Relaxed structures: AlAs/AlP on GaAs0.625P0.375(110)

Each layer is strained to the substrate's lattice, and an alloy is one quasirandom cell.

Bulk AlAs, strained in its (110) plane (AlAs), relaxed in r2SCAN+rVV10:
{"group": "Imm2", "cell": {"a": 3.939, "b": 4.049, "c": 5.57}, "sites": [["Al", "2a", 0, 0, 0.0022], ["As", "2b", 0, 0.5, 0.2478]]}

Bulk AlP, strained in its (110) plane (AlP), relaxed in r2SCAN+rVV10:
{"group": "Imm2", "cell": {"a": 3.821, "b": 3.939, "c": 5.57}, "sites": [["Al", "2a", 0, 0, 0.252], ["P", "2b", 0, 0.5, 0.498]]}

A superlattice of the two layers (16 Al, 8 As and 8 P atoms), relaxed in r2SCAN:
32
Lattice="3.9386 0 0 0 5.57 0 0 0 31.4785" pbc="T T T"
Al 0 0.041 0.988
As 1.969 4.178 1.008
As 0 1.396 3.028
Al 1.969 2.819 3.039
Al 0 0.03 5.056
As 1.969 4.183 5.064
As 0 1.397 7.083
Al 1.969 2.814 7.088
Al 0 0.029 9.108
As 1.969 4.182 9.113
As 0 1.398 11.131
Al 1.969 2.815 11.139
Al 0 0.034 13.157
As 1.969 4.181 13.168
As 0 1.393 15.187
Al 1.969 2.826 15.207
P 1.969 4.177 17.155
Al 0 5.529 17.173
P 0 1.388 19.066
Al 1.969 2.752 19.057
P 1.969 4.171 20.967
Al 0 5.541 20.974
P 0 1.387 22.884
Al 1.969 2.758 22.879
P 1.969 4.172 24.79
Al 0 5.543 24.794
P 0 1.386 26.707
Al 1.969 2.756 26.7
P 1.969 4.173 28.608
Al 0 5.537 28.617
P 0 1.392 30.519
Al 1.969 2.744 30.501
